Relaxed structures: amorphous SiO2/HfO2 with an oxide layer of 50% Eu and 50% Lu

Each slab has the added oxide between SiO2 below and HfO2 above. Learned potentials melted, quenched and relaxed it. DFT then relaxed only its middle, for up to 12 steps.

A slab (Eu4Hf24Lu4O108Si24), relaxed in r2SCAN:
164
Lattice="10.5 0 0 0 10.5 0 0 0 29" pbc="T T F"
O 4.412 6.795 5.112
O 7.144 5.593 5.214
O 6.762 8.245 5.252
O 9.366 8.758 5.261
O 7.743 0.365 5.446
O 1.712 7.989 5.443
O 1.966 5.513 5.648
Si 6.051 6.814 5.627
O 9.973 4.476 5.695
Si 2.872 6.86 5.833
Si 7.913 9.271 5.841
O 7.751 3.126 5.991
Si 8.308 4.665 6.017
O 5.55 1.588 6.122
Si 0.274 8.526 6.08
Si 7.18 1.645 6.321
Si 0.908 4.649 6.554
O 0.64 10.018 6.572
O 3.124 0.401 6.673
O 1.903 3.441 7.077
Si 4.538 0.977 7.24
O 5.881 6.712 7.239
O 10.245 7.582 7.28
O 8.402 5.485 7.415
O 3.268 7.054 7.411
Si 1.796 0.036 7.543
O 7.734 9.245 7.49
O 4.245 4.676 7.615
O 7.498 1.3 7.899
O 0.429 5.288 7.987
Si 4.544 6.226 7.997
Si 3.195 3.532 8.089
Si 9.655 6.299 8.065
O 5.365 10.351 8.09
O 4.045 2.17 8.198
O 1.057 1.199 8.437
Si 6.973 10.341 8.448
O 2.264 9.379 8.588
O 2.388 3.374 9.539
O 4.429 6.419 9.573
O 9.185 6.644 9.551
Si 1.672 1.92 9.839
O 7.186 10.158 10.032
Si 2.86 9.679 10.081
O 2.811 0.843 10.335
O 6.735 6.995 10.532
O 4.364 9.39 10.453
Si 8.163 6.217 10.738
O 6.257 2.445 10.848
O 7.93 4.616 10.928
Si 5.263 6.422 10.945
O 1.78 8.946 11.038
Lu 5.477 0.546 11.116
O 0.623 2.104 11.093
O 5.43 4.902 11.472
Si 6.628 3.807 11.56
O 8.76 6.938 12.025
Eu 8.309 9.391 11.969
O 4.548 7.294 12.06
Si 0.338 1.472 12.61
Si 1.507 9.267 12.597
O 9.329 0.843 12.681
O 6.68 0.139 12.752
O 1.531 0.366 12.824
O 10.495 8.801 12.868
O 6.909 3.468 13.188
Si 4.02 7.707 13.517
O 2.616 8.507 13.488
O 4.258 3.474 13.691
Lu 9.76 7.162 13.807
O 0.494 2.435 13.921
O 7.89 8.454 14.064
Lu 7.673 1.338 14.237
O 5.136 8.663 14.221
Eu 2.273 4.092 14.346
O 0.406 5.492 14.316
Si 5.693 3.557 14.36
O 3.882 6.341 14.37
Si 6.584 8.738 15.002
O 5.956 2.183 15.2
O 6.014 4.72 15.45
O 2.524 1.764 15.69
O 8.759 4.029 15.736
O 6.687 10.239 15.661
O 0.381 10.135 15.788
O 10.285 7.454 15.858
Hf 0.525 1.667 15.954
O 8.848 1.327 16.128
O 6.481 7.547 16.121
Hf 10.164 5.29 16.171
Hf 4.592 6.116 16.194
O 0.942 3.755 16.26
O 3.275 4.674 16.392
Eu 4.398 1.177 16.57
Si 10.337 8.874 16.613
O 3.469 7.525 17.01
O 8.799 9.058 17.175
Lu 7.426 4.022 17.279
Hf 7.725 0.368 17.484
O 8.587 5.889 17.603
O 0.901 2.032 17.949
O 6.442 1.977 17.927
O 0.883 5.719 17.907
O 5.928 5.821 17.939
Hf 2.146 3.869 17.983
O 0.801 8.764 17.954
Hf 7.4 7.513 18.108
O 6.449 9.322 18.178
O 3.795 2.772 18.26
Hf 2.245 7.234 18.52
O 4.15 0.305 18.713
O 8.921 3.511 18.942
O 9.054 0.453 19.049
O 3.15 5.385 19.02
Eu 9.817 5.604 19.545
O 8.842 7.773 19.525
Hf 5.184 2.131 19.552
Hf 10.259 2.144 19.576
Hf 5.078 9.344 19.638
Hf 4.926 5.861 19.726
O 3.78 7.743 19.727
Hf 10.213 9.253 19.677
O 0.995 3.824 19.964
O 6.28 7.43 20.02
O 5.879 4.009 20.065
O 0.957 7.547 20.149
O 0.863 0.412 20.19
O 6.218 0.493 20.228
O 10.291 2.241 21.748
O 10.29 5.74 21.748
O 10.29 9.241 21.748
O 5.038 2.243 21.773
O 5.037 5.742 21.771
O 5.037 9.241 21.772
O 2.32 2.235 21.958
O 7.564 2.244 21.956
O 2.318 5.736 21.955
O 7.564 5.741 21.957
O 2.319 9.237 21.958
O 7.562 9.242 21.959
Hf 1.205 0.486 22.236
Hf 1.205 3.986 22.233
Hf 1.204 7.487 22.234
Hf 6.449 0.493 22.253
Hf 6.449 3.991 22.254
Hf 6.449 7.49 22.254
Hf 9.042 2.241 23.336
Hf 9.042 5.74 23.336
Hf 9.041 9.24 23.336
Hf 3.785 2.235 23.355
Hf 3.784 5.736 23.353
Hf 3.785 9.236 23.355
O 5.08 0.489 23.728
O 10.332 0.49 23.704
O 5.08 3.989 23.73
O 10.335 3.987 23.704
O 5.08 7.487 23.729
O 10.334 7.491 23.703
O 2.636 0.485 23.776
O 7.893 0.494 23.771
O 2.637 3.986 23.771
O 7.895 3.993 23.772
O 2.637 7.485 23.772
O 7.895 7.49 23.77

A slab (Eu4Hf24Lu4O108Si24), relaxed in r2SCAN:
164
Lattice="10.5 0 0 0 10.5 0 0 0 29" pbc="T T F"
O 4.008 6.889 5.237
O 0.987 2.714 5.375
O 1.86 5.415 5.363
O 1.375 8.033 5.42
O 0.278 0.039 5.567
O 5.607 4.732 5.607
O 6.736 7.254 5.621
Si 2.464 6.873 5.833
O 9.162 8.438 5.774
Si 5.41 6.345 5.931
O 5.872 1.86 5.958
Si 0.933 4.253 5.996
O 9.908 4.815 6.102
Si 0.179 8.973 6.074
Si 1.073 1.298 6.226
O 6.916 9.828 6.22
O 2.594 0.757 6.447
Si 6.163 3.413 6.424
O 7.766 3.491 6.443
Si 7.649 8.38 6.412
Si 6.219 0.589 6.955
Si 8.824 4.387 7.242
O 1.383 4.031 7.526
O 5.21 6.527 7.529
O 2.664 7.051 7.453
O 4.829 0.07 7.651
O 0.377 8.959 7.672
O 0.527 1.597 7.756
Si 3.307 0.58 7.902
O 5.564 3.476 7.925
O 8.032 5.595 7.922
O 7.77 8.082 8.023
O 7.292 1.156 8.067
Si 3.836 6.4 8.38
O 3.392 2.081 8.525
Si 0.557 3.048 8.504
O 9.531 3.603 8.482
O 3.46 4.846 8.503
Si 4.21 3.451 8.788
O 2.446 10.055 8.865
Si 8.107 6.808 8.976
Si 0.976 9.378 9.095
O 9.69 6.647 9.437
Si 7.152 0.77 9.64
O 10.355 10.3 9.77
O 3.99 6.99 9.869
O 6.956 9.724 9.867
O 1.098 3.265 10.015
O 5.813 1.585 10.115
O 1.113 8.169 10.155
O 7.127 6.648 10.253
O 4.587 3.74 10.408
O 8.402 1.327 10.54
Si 0.066 7.06 10.735
Eu 5.336 8.673 10.767
Si 9.727 0.496 11.054
Si 5.479 2.643 11.31
O 1.183 6.11 11.53
Si 0.464 3.159 11.555
Lu 3.767 5.663 11.624
O 0.266 1.544 11.651
O 9.571 3.947 11.77
O 9.434 7.221 11.883
Eu 7.825 5.259 11.967
O 3.628 9.81 11.96
O 6.855 2.982 12.065
O 4.358 1.962 12.267
O 9.148 10.134 12.286
O 4.783 7.483 12.543
O 6.09 10.474 12.453
O 5.506 5.088 12.589
Si 4.538 0.411 12.693
O 1.429 3.578 12.786
Lu 7.722 1.202 13.108
Si 1.224 6.464 13.19
O 2.812 6.255 13.452
O 1.025 8.075 13.47
Lu 9.33 8.454 13.613
Lu 3.263 8.543 13.842
O 7.579 6.47 14.048
O 0.145 5.7 14.1
Hf 5.593 6.393 14.099
O 9.818 1.924 14.23
O 4.135 0.219 14.288
Hf 0.334 3.735 14.568
O 6.463 1.453 14.827
O 8.424 10.321 14.833
O 5.055 8.1 15.085
Si 9.795 0.67 15.27
Si 4.888 1.295 15.338
O 4.139 2.658 15.26
O 0.549 10.194 15.368
O 9.506 8.008 15.633
O 4.66 5.622 15.687
O 9.174 4.114 15.894
O 2.634 8.002 15.865
O 1.526 3.741 15.992
Eu 8.504 6.274 16.386
Hf 0.8 8.403 16.43
Hf 7.231 0.527 16.632
O 9.215 1.284 16.675
O 5.182 0.622 16.784
Eu 3.59 3.973 16.828
Hf 4.402 7.29 16.823
O 6.304 6.785 17.474
Hf 8.945 3.171 17.62
O 0.21 6.676 17.552
O 7.273 9.468 17.768
O 7.185 2.152 17.91
O 3.022 6.098 17.909
O 1.308 9.388 18.018
O 5.349 4.266 18.29
O 8.332 5.018 18.293
O 0.146 2.748 18.444
O 4.312 8.757 18.59
O 3.571 2.376 18.743
Hf 1.398 5.985 18.97
Hf 6.61 5.582 19.145
Hf 6.144 9.186 19.333
Hf 5.633 2.474 19.356
Hf 2.539 9.264 19.445
Hf 1.724 2.385 19.49
O 6.321 0.576 19.936
O 1.728 4.287 19.977
O 6.813 7.47 20.025
O 1.787 7.559 20.023
O 1.925 0.507 20.079
O 6.846 3.838 20.132
O 0.217 5.797 21.648
O 0.213 9.306 21.649
O 0.213 2.295 21.651
O 5.463 2.292 21.663
O 5.463 5.791 21.663
O 5.459 9.299 21.663
O 7.991 5.796 21.849
O 7.989 9.296 21.85
O 2.745 2.296 21.854
O 7.991 2.293 21.857
O 2.745 5.793 21.851
O 2.742 9.297 21.856
Hf 1.629 0.548 22.136
Hf 6.874 0.545 22.146
Hf 1.63 4.044 22.134
Hf 6.878 4.044 22.143
Hf 1.632 7.545 22.132
Hf 6.877 7.545 22.143
Hf 4.215 2.293 23.249
Hf 9.468 2.294 23.239
Hf 4.214 5.791 23.247
Hf 9.467 5.796 23.233
Hf 4.213 9.294 23.249
Hf 9.466 9.296 23.235
O 0.262 0.548 23.612
O 5.51 0.544 23.624
O 0.261 4.046 23.605
O 5.511 4.04 23.619
O 0.264 7.548 23.602
O 5.512 7.543 23.619
O 3.067 0.546 23.67
O 8.321 0.543 23.668
O 3.067 4.045 23.67
O 8.322 4.048 23.664
O 3.069 7.542 23.665
O 8.323 7.547 23.663

A slab (Eu4Hf24Lu4O108Si24), relaxed in r2SCAN:
164
Lattice="10.5 0 0 0 10.5 0 0 0 29" pbc="T T F"
O 7.545 0.778 5.135
O 10.329 0.141 5.251
O 1.851 8.677 5.362
O 4.796 1.503 5.479
O 2.276 0.732 5.628
O 6.737 3.185 5.647
O 2.401 5.958 5.58
Si 8.825 0.057 5.863
Si 6.364 1.635 5.892
O 4.416 7.71 5.864
O 8.548 8.969 5.858
Si 2.773 7.508 6.016
Si 1.202 10.078 5.956
O 2.776 3.269 6.138
O 6.147 5.694 6.058
Si 3.366 1.736 6.245
Si 2.027 4.667 6.548
O 0.393 4.509 6.595
Si 6.69 4.343 6.759
O 9.346 6.672 6.799
Si 5.548 6.995 6.82
Si 8.456 7.984 7.124
O 8.212 4.478 7.302
O 6.854 7.806 7.332
O 8.913 0.657 7.395
Si 9.656 5.201 7.41
O 6.475 1.238 7.474
O 0.888 9.844 7.546
O 2.497 7.604 7.615
O 3.584 1.217 7.761
O 5.593 3.934 7.901
O 2.55 5.073 8.036
O 4.798 6.534 8.18
O 9.142 8.653 8.428
Si 7.773 1.135 8.457
Si 3.217 6.475 8.526
Si 0.05 9.358 8.849
O 7.657 2.652 9.041
O 10.115 5.268 8.957
Si 6.164 3.291 9.303
Si 3.672 1.469 9.357
O 10.394 0.184 9.738
O 7.866 0.263 9.833
O 5.055 2.233 9.752
O 2.437 2.407 9.801
O 0.418 8.137 9.852
O 3.159 6.629 10.119
O 3.628 0.106 10.196
O 8.114 7.072 10.228
O 6.426 4.541 10.339
Lu 6.028 7.025 10.452
Si 10.091 5.008 10.575
Si 9.541 7.654 10.694
Si 9.18 0.123 10.818
O 5.521 8.933 10.772
O 0.787 4.028 11
Si 2.214 3.272 11.146
O 8.882 4.157 11.237
O 3.406 4.335 11.315
O 10.22 6.374 11.443
Si 4.466 9.917 11.433
O 9.191 9.079 11.518
O 7.071 2.439 11.665
Si 7.313 4.045 11.685
Si 3.421 5.953 11.68
O 9.569 1.033 12.044
O 4.925 6.359 11.997
O 5.162 0.613 12.321
O 3.384 9.208 12.42
O 1.995 2.399 12.48
O 2.34 6.248 12.797
Si 6.397 1.55 12.875
O 7.04 4.843 13.009
Eu 10.268 2.841 13.244
O 7.513 0.838 13.74
O 5.594 2.714 13.667
Lu 9.74 9.839 13.661
O 1.109 8.684 13.828
Si 2.671 9.168 13.883
Eu 3.498 2.223 14.186
O 2.759 0.142 14.563
O 10.39 1.052 14.705
Lu 1.584 6.547 14.724
O 8.903 3.573 14.755
Hf 6.066 4.436 14.795
O 1.221 4.273 15.024
O 3.4 8.27 15.045
O 8.486 9.131 14.993
O 4.106 4.177 15.135
O 6.073 6.415 15.325
O 10.085 6.393 15.431
O 4.914 1.27 15.877
Eu 8.09 1.484 15.868
Eu 8.155 7.366 16.106
O 2.365 2.079 16.347
O 6.617 3.271 16.283
Hf 9.927 4.472 16.256
O 2.922 6.119 16.463
Hf 3.607 10.376 16.524
Hf 0.536 0.992 16.596
Hf 4.651 7.113 16.634
Hf 2.669 4.096 16.668
O 9.926 2.552 16.974
O 4.916 9.003 17.182
O 1.783 10.051 17.339
O 9.436 10.455 17.261
O 8.541 5.376 17.401
Hf 5.438 2.135 17.599
O 0.999 4.566 17.703
O 7.104 1.109 17.915
O 5.962 6.234 17.89
O 4.256 3.858 18.003
O 4.264 0.662 18.285
O 8.061 8.016 18.368
O 0.774 7.34 18.662
O 4.003 7.346 18.89
Hf 8.096 10.006 18.857
Hf 7.868 6.078 19.108
Hf 4.596 5.461 19.329
Lu 0.965 9.259 19.278
Hf 0.91 5.63 19.404
Hf 4.511 9.265 19.383
O 2.737 5.076 19.948
O 9.546 5.267 19.905
O 6.318 9.893 19.871
O 9.702 10.175 19.915
O 6.402 5.003 19.973
O 2.783 9.907 19.98
O 0.997 3.494 21.573
O 4.498 3.493 21.57
O 8.001 3.495 21.569
O 0.99 8.745 21.566
O 4.499 8.743 21.566
O 8.009 8.745 21.566
O 0.997 0.772 21.76
O 4.498 0.769 21.761
O 8 0.772 21.757
O 0.996 6.02 21.762
O 4.497 6.018 21.762
O 7.998 6.021 21.758
Hf 2.745 10.158 22.049
Hf 6.251 10.156 22.047
Hf 2.745 4.904 22.055
Hf 6.248 4.905 22.052
Hf 9.746 4.903 22.053
Hf 9.748 10.153 22.051
Hf 0.995 7.492 23.15
Hf 4.498 7.491 23.149
Hf 8 7.491 23.148
Hf 0.997 2.238 23.155
Hf 4.499 2.24 23.152
Hf 8 2.239 23.151
O 2.748 3.534 23.528
O 6.25 3.533 23.523
O 9.744 3.531 23.527
O 2.744 8.784 23.517
O 6.25 8.784 23.517
O 9.748 8.783 23.528
O 2.748 1.092 23.576
O 6.249 1.091 23.575
O 9.748 1.088 23.578
O 2.746 6.345 23.578
O 6.248 6.343 23.576
O 9.745 6.339 23.578

A slab (Eu4Hf24Lu4O108Si24), relaxed in r2SCAN:
164
Lattice="10.5 0 0 0 10.5 0 0 0 29" pbc="T T F"
O 3.939 5.173 5.235
O 6.318 6.711 5.212
O 8.316 8.392 5.39
O 9.181 1.003 5.532
O 1.421 1.264 5.466
O 1.202 4.577 5.53
O 3.978 0.631 5.666
O 8.992 4.563 5.728
O 10.44 6.802 5.738
O 5.67 9.144 5.698
O 0.269 9.429 5.666
O 6.534 1.057 5.891
Si 5.37 5.598 5.903
Si 0.126 0.5 6.049
Si 6.825 8.054 5.973
O 6.305 4.277 6.06
Si 2.709 4.539 6.122
Si 9.786 8.22 6.097
Si 10.389 5.257 6.211
Si 5.329 0.082 6.341
Si 2.78 1.459 6.335
O 3.137 3.019 6.42
Si 7.97 1.132 6.613
Si 7.769 4.099 6.718
O 8.038 2.604 7.248
O 4.993 6.322 7.304
O 2.613 5.385 7.507
O 7.034 8.044 7.602
O 0.086 0.824 7.662
O 9.595 8.329 7.712
O 8.042 10.459 7.725
O 2.591 0.856 7.836
O 10.423 5.112 7.845
O 5.168 0.045 7.964
O 7.86 4.992 8.068
Si 3.793 6.082 8.347
Si 8.206 8.943 8.291
Si 1.27 0.757 8.763
Si 9.235 4.966 8.937
O 4.352 4.903 9.287
O 3.208 7.272 9.291
Si 4.917 0.435 9.474
O 1.277 2.153 9.655
O 9.535 3.601 9.739
O 0.856 10.039 9.746
O 4.363 1.821 9.841
O 8.638 9.201 9.853
O 8.994 6.088 10.089
Lu 3.281 3.585 10.333
O 5.284 9.839 10.494
O 9.507 1.114 10.567
Si 10.369 2.474 10.551
Si 9.889 10.006 10.616
Si 2.684 6.916 10.829
O 2.176 5.341 10.924
O 1.388 7.718 11.318
O 7.021 4.739 11.375
Si 7.95 6.091 11.358
O 7.042 7.369 11.639
O 0.398 3.083 11.909
O 3.9 7.227 11.902
O 4.427 4.011 11.983
O 10.106 9.554 12.125
Lu 5.514 8.628 12.165
Si 5.976 3.953 12.374
Eu 0.458 5.213 12.407
O 6.586 2.425 12.525
O 8.935 5.989 12.682
Lu 1.238 8.718 13.126
O 2.927 10.059 13.376
O 1.692 6.517 13.746
Si 6.119 1.506 13.801
O 5.947 4.742 13.817
O 6.228 10.374 13.764
O 4.528 1.788 13.889
Eu 3.916 5.989 14.012
O 5.587 7.552 14.023
Si 3.213 0.9 14.248
O 2.035 2.001 14.251
Eu 7.419 6.253 14.314
O 0.089 4.308 14.771
O 6.951 2.197 15.07
O 0.237 0.394 15.331
O 0.296 8.23 15.265
Hf 0.535 2.455 15.367
Eu 5.409 9.109 15.599
O 2.794 4.67 15.679
Lu 0.971 6.031 15.663
O 3.547 0.397 15.786
O 3.525 7.668 15.813
O 7.778 4.696 16.092
Si 7.678 3.089 16.229
O 7.263 7.456 16.15
Si 0.302 9.553 16.184
O 9.115 2.268 16.547
O 1.445 2.478 17.187
O 1.621 9.468 17.247
O 6.813 9.988 17.297
O 9.967 6.123 17.378
O 9.666 9.683 17.419
O 6.982 2.505 17.631
Hf 3.144 4.304 17.559
O 4.395 5.932 17.646
O 1.899 6.05 17.614
Hf 8.043 6.436 17.597
Hf 3.1 0.689 17.739
O 4.136 2.471 17.67
Hf 3.163 7.675 17.752
O 4.286 9.459 17.755
Hf 8.217 0.74 17.894
O 7.151 5.058 18.675
O 6.832 7.676 18.837
Hf 5.591 2.383 19.122
Hf 0.511 6.023 19.115
Hf 0.437 9.421 19.116
Hf 5.835 9.455 19.081
O 1.638 0.721 19.169
Hf 0.569 2.611 19.154
O 1.841 4.155 19.183
Hf 5.574 6.019 19.228
O 1.677 7.864 19.253
O 9.607 0.866 19.447
O 4.397 0.747 19.515
O 6.932 0.722 19.458
O 4.617 4.165 19.6
O 9.835 4.19 19.568
O 9.687 7.702 19.581
O 4.402 7.762 19.598
O 0.37 2.476 21.227
O 5.62 2.477 21.229
O 0.371 5.985 21.225
O 5.621 5.982 21.229
O 0.372 9.483 21.226
O 5.621 9.483 21.229
O 3.093 2.486 21.423
O 8.342 2.487 21.423
O 3.094 5.985 21.424
O 8.342 5.986 21.421
O 3.093 9.485 21.422
O 8.345 9.484 21.422
Hf 4.209 0.735 21.712
Hf 9.459 0.736 21.71
Hf 4.207 4.236 21.715
Hf 9.456 4.237 21.712
Hf 4.208 7.737 21.712
Hf 9.459 7.735 21.71
Hf 1.623 2.483 22.811
Hf 6.873 2.483 22.813
Hf 1.622 5.984 22.811
Hf 6.873 5.985 22.814
Hf 1.622 9.484 22.811
Hf 6.874 9.484 22.813
O 0.329 0.735 23.183
O 2.77 0.735 23.236
O 5.58 0.736 23.185
O 8.021 0.734 23.235
O 0.33 4.237 23.181
O 2.77 4.234 23.239
O 5.58 4.234 23.187
O 8.021 4.236 23.239
O 0.329 7.737 23.183
O 2.77 7.734 23.237
O 5.58 7.739 23.185
O 8.022 7.733 23.237

A slab (Eu4Hf24Lu4O108Si24), relaxed in r2SCAN:
164
Lattice="10.5 0 0 0 10.5 0 0 0 29" pbc="T T F"
O 1.486 5.811 5.036
O 1.448 0.438 5.33
O 2.027 2.975 5.292
O 0.643 8.482 5.393
O 9.312 0.175 5.711
O 3.98 1.221 5.708
Si 1.259 4.335 5.75
O 10.128 4.132 5.789
O 6.756 0.891 5.873
Si 1.515 7.2 5.946
Si 2.407 1.551 6.026
O 5.111 9.277 5.954
Si 0.287 9.986 5.952
O 3.102 7.544 6.159
Si 5.26 0.381 6.279
Si 8.188 0.898 6.685
Si 4.492 8.036 6.837
O 8.543 2.497 7.012
Si 9.067 4.085 7.045
O 7.865 5.227 6.966
O 5.612 6.841 7.033
O 1.867 4.511 7.253
O 0.76 6.857 7.352
O 0.387 9.993 7.575
O 2.063 1.444 7.656
Si 6.961 6.324 7.831
O 5.217 0.581 7.879
O 8.077 10.421 8.03
Si 0.943 5.465 8.173
O 10.018 4.666 8.296
O 7.754 7.709 8.264
O 4.125 8.691 8.294
Si 0.948 0.635 8.577
O 10.204 1.636 8.917
Si 7.72 9.162 8.974
Si 4.861 9.972 8.987
O 6.559 5.394 9.167
O 6.255 9.396 9.58
O 1.53 5.826 9.655
O 1.621 0.177 9.932
O 8.165 3.327 9.877
Si 9.509 2.403 10.167
O 8.763 9.175 10.196
O 4.141 0.007 10.287
Si 7.349 4.66 10.419
Si 2.843 0.729 10.87
O 8.324 5.863 10.885
O 3.079 2.276 10.994
O 0.059 3.181 11.071
Si 1.511 6.528 11.117
O 2.054 8.078 11.132
O 8.938 1.175 11.186
Si 8.985 10.069 11.517
O 0.039 6.772 11.738
O 6.519 4.221 11.79
O 10.471 9.675 11.973
Si 9.119 6.206 12.235
Si 1.465 9.152 12.203
O 2.423 0.003 12.293
O 2.353 5.717 12.261
Eu 3.103 3.617 12.623
O 7.885 9.768 12.664
Eu 9.759 2.656 13.074
O 9.314 4.913 13.159
O 8.396 7.275 13.219
Si 6.529 3.749 13.424
O 7.582 2.534 13.669
O 1.554 8.693 13.749
O 1.625 2.381 13.807
O 4.945 3.479 13.796
Si 7.617 8.598 13.794
O 6.096 8.34 14.147
O 10.037 0.83 14.28
Eu 2.17 6.634 14.481
O 6.794 4.872 14.601
Lu 1.503 0.22 14.731
O 2.45 4.421 15.071
O 8.471 9.113 15.124
Si 1.348 3.225 15.212
Lu 8.867 5.18 15.236
O 10.279 3.593 15.253
O 0.11 6.617 15.366
O 5.899 0.25 15.675
Eu 8.387 0.859 15.654
O 4.046 6.633 15.664
Lu 4.903 4.625 15.919
Lu 5.071 8.618 15.946
O 3.119 9.72 15.976
O 1.633 2.144 16.388
O 8.122 6.731 16.384
Hf 9.747 8.081 16.368
O 0.443 9.85 16.419
O 6.898 2.516 16.455
Si 5.581 1.495 16.64
O 4.346 2.556 16.705
Hf 2.075 9.642 17.688
O 6.235 4.805 17.811
O 0.872 7.762 17.806
O 8.857 1.406 17.896
O 6.011 8.019 17.91
O 1.088 4.652 18.006
O 3.587 4.737 17.99
Hf 2.37 2.933 18.122
O 8.78 4.597 18.071
O 5.849 0.866 18.151
O 3.327 8.077 18.179
O 8.837 8.198 18.178
Hf 7.553 2.999 18.348
Hf 7.507 6.535 18.304
O 2.927 0.93 18.413
Hf 2.185 6.297 18.481
O 0.759 9.948 19.304
O 0.767 2.618 19.369
Hf 10.192 4.545 19.536
Hf 4.987 4.657 19.537
Hf 4.821 7.97 19.547
Hf 9.938 1.012 19.559
Hf 4.579 1.198 19.602
Hf 10.151 8.173 19.634
O 6.045 2.931 19.681
O 0.837 6.332 19.921
O 6.09 6.349 19.857
O 3.523 2.965 19.966
O 3.563 6.329 20.04
O 8.819 6.361 19.99
O 8.81 2.874 20.067
O 4.1 9.804 20.102
O 8.884 9.853 20.162
O 4.765 1.099 21.711
O 10.011 1.108 21.699
O 4.769 4.601 21.709
O 10.013 4.606 21.703
O 4.769 8.093 21.714
O 10.016 8.102 21.704
O 2.238 1.094 21.895
O 7.484 1.109 21.903
O 2.238 4.593 21.897
O 7.486 4.611 21.908
O 2.242 8.092 21.902
O 7.487 8.105 21.906
Hf 3.354 2.845 22.189
Hf 8.6 2.858 22.188
Hf 3.356 6.342 22.192
Hf 8.602 6.357 22.192
Hf 3.355 9.845 22.194
Hf 8.599 9.857 22.186
Hf 0.764 1.096 23.283
Hf 6.016 1.103 23.297
Hf 0.766 4.594 23.287
Hf 6.015 4.604 23.299
Hf 0.767 8.094 23.288
Hf 6.017 8.101 23.301
O 1.914 2.842 23.71
O 4.722 2.853 23.666
O 7.165 2.855 23.719
O 9.972 2.853 23.659
O 1.911 6.341 23.711
O 4.719 6.345 23.674
O 7.164 6.357 23.725
O 9.97 6.352 23.665
O 1.909 9.844 23.711
O 4.718 9.851 23.672
O 7.161 9.855 23.716
O 9.969 9.857 23.657

A slab (Eu4Hf24Lu4O108Si24), relaxed in r2SCAN:
164
Lattice="10.5 0 0 0 10.5 0 0 0 29" pbc="T T F"
O 3.78 10.468 5.189
O 1.109 0.936 5.267
O 6.567 9.819 5.447
O 9.047 0.356 5.478
O 8.426 7.992 5.606
Si 2.573 0.771 5.948
Si 8.095 9.594 5.98
Si 10.237 1.318 6.102
O 10.096 2.97 6.113
O 6.473 6.124 6.104
Si 5.128 10.182 6.113
O 3.135 2.263 6.287
O 8.878 5.301 6.351
Si 7.968 6.648 6.462
O 5.051 3.951 6.632
O 5.435 1.147 6.795
O 4.681 8.892 6.998
Si 4.541 2.48 7.083
Si 9.962 4.317 7.075
Si 5.628 5.337 7.255
O 0.673 5.413 7.354
O 2.347 10.496 7.384
O 8.275 9.634 7.592
O 10.433 0.871 7.657
O 2.32 7.533 7.773
O 4.578 6.407 7.863
O 7.896 7.128 8.031
Si 3.906 7.888 8.012
Si 0.96 6.769 8.248
O 10.276 7.886 8.236
Si 1.273 0.52 8.488
O 9.624 3.639 8.522
O 6.603 4.826 8.454
Si 8.754 8.41 8.544
O 4.354 2.448 8.689
O 1.814 1.968 9.02
Si 3.062 2.771 9.622
O 2.762 4.363 9.594
O 4.229 8.317 9.559
O 1.191 6.355 9.818
O 1.058 10.172 9.839
Si 9.044 3.619 9.986
Si 6.74 5.183 10.038
O 8.384 8.798 10.024
O 7.908 2.445 10.164
O 8.342 5.068 10.307
O 6.007 6.553 10.421
Si 2.243 5.465 10.655
Si 4.689 7.451 10.851
O 10.261 3.362 10.988
O 6.142 4.061 11.118
O 3.315 2.444 11.168
O 3.565 6.27 11.226
Si 6.901 2.595 11.443
Si 1.187 9.716 11.442
O 0.035 8.549 11.527
Si 8.959 8.7 11.515
O 5.685 1.562 11.694
O 2.575 9.033 11.771
O 1.611 4.848 12.02
O 8.319 7.375 12.21
O 5.117 8.013 12.307
O 8.345 9.941 12.344
Si 4.285 2.056 12.412
Si 0.248 4.012 12.39
O 0.731 0.29 12.615
O 7.833 2.507 12.769
O 9.625 5.047 12.901
O 3.526 0.915 13.215
Eu 4.887 5.594 13.337
O 0.397 2.828 13.435
O 4.518 3.331 13.443
Si 8.668 6.242 13.35
Lu 9.322 0.952 13.475
O 7.154 5.683 13.604
Eu 6.899 8.785 13.786
Eu 3.32 9.035 13.842
Lu 1.877 1.613 14.346
O 9.376 7.056 14.549
O 3.95 6.938 14.687
O 5.259 9.776 14.739
Eu 7.271 3.508 14.783
O 8.258 10.098 15.092
O 8.912 2.169 15.223
O 1.836 8.382 15.504
O 0.389 0.586 15.64
O 5.58 4.841 15.64
O 2.993 0.327 15.69
O 5.822 1.946 15.742
O 2.208 3.152 15.801
O 7.025 7.89 15.802
O 8.371 5.089 16.062
Lu 4.254 3.313 16.186
O 1.24 5.783 16.225
Hf 4.947 0.249 16.41
Si 9.733 1.486 16.393
Hf 9.867 6.52 16.438
Lu 3.048 6.94 16.596
Hf 6.7 6.179 16.727
Hf 8.1 9.317 16.872
Hf 1.701 9.741 16.878
O 10.43 2.611 17.324
O 10.009 8.655 17.27
Hf 1.385 4.098 17.402
O 3.733 9.191 17.405
O 8.941 0.683 17.553
O 4.074 1.748 17.665
O 3.38 4.814 17.701
O 5.074 6.902 17.714
O 8.254 6.954 17.804
O 6.275 9.717 17.812
O 10.233 5.179 18.045
O 1.702 8.104 18.354
O 1.441 0.436 18.648
O 6.705 5.007 18.652
Hf 4.831 8.745 18.997
O 1.56 2.953 19.164
Hf 4.788 5.232 19.24
Hf 8.699 5.289 19.241
Hf 10.326 1.716 19.254
Hf 3.149 1.693 19.358
Hf 0.135 8.62 19.396
O 9.22 3.386 19.81
O 4.036 10.384 19.844
O 4.166 3.423 19.875
O 4.18 7.011 19.918
O 9.534 7.024 19.91
O 9.653 10.358 19.862
O 0.266 1.691 21.48
O 5.519 1.691 21.485
O 0.269 5.187 21.478
O 5.518 5.193 21.486
O 0.268 8.688 21.479
O 5.521 8.688 21.484
O 2.993 1.694 21.681
O 8.239 1.692 21.673
O 2.991 5.195 21.68
O 8.241 5.195 21.672
O 2.99 8.696 21.681
O 8.243 8.692 21.674
Hf 4.107 3.446 21.97
Hf 9.355 3.443 21.959
Hf 4.105 6.946 21.972
Hf 9.357 6.943 21.96
Hf 4.107 10.444 21.973
Hf 9.356 10.444 21.961
Hf 1.52 1.693 23.066
Hf 6.773 1.691 23.067
Hf 1.519 5.191 23.066
Hf 6.774 5.193 23.067
Hf 1.518 8.692 23.067
Hf 6.775 8.69 23.067
O 0.226 3.443 23.434
O 5.479 3.445 23.442
O 0.225 6.943 23.434
O 5.479 6.948 23.442
O 0.227 10.443 23.434
O 5.481 10.442 23.442
O 2.667 3.443 23.494
O 7.92 3.443 23.486
O 2.665 6.943 23.495
O 7.922 6.941 23.49
O 2.666 10.444 23.497
O 7.922 10.442 23.489
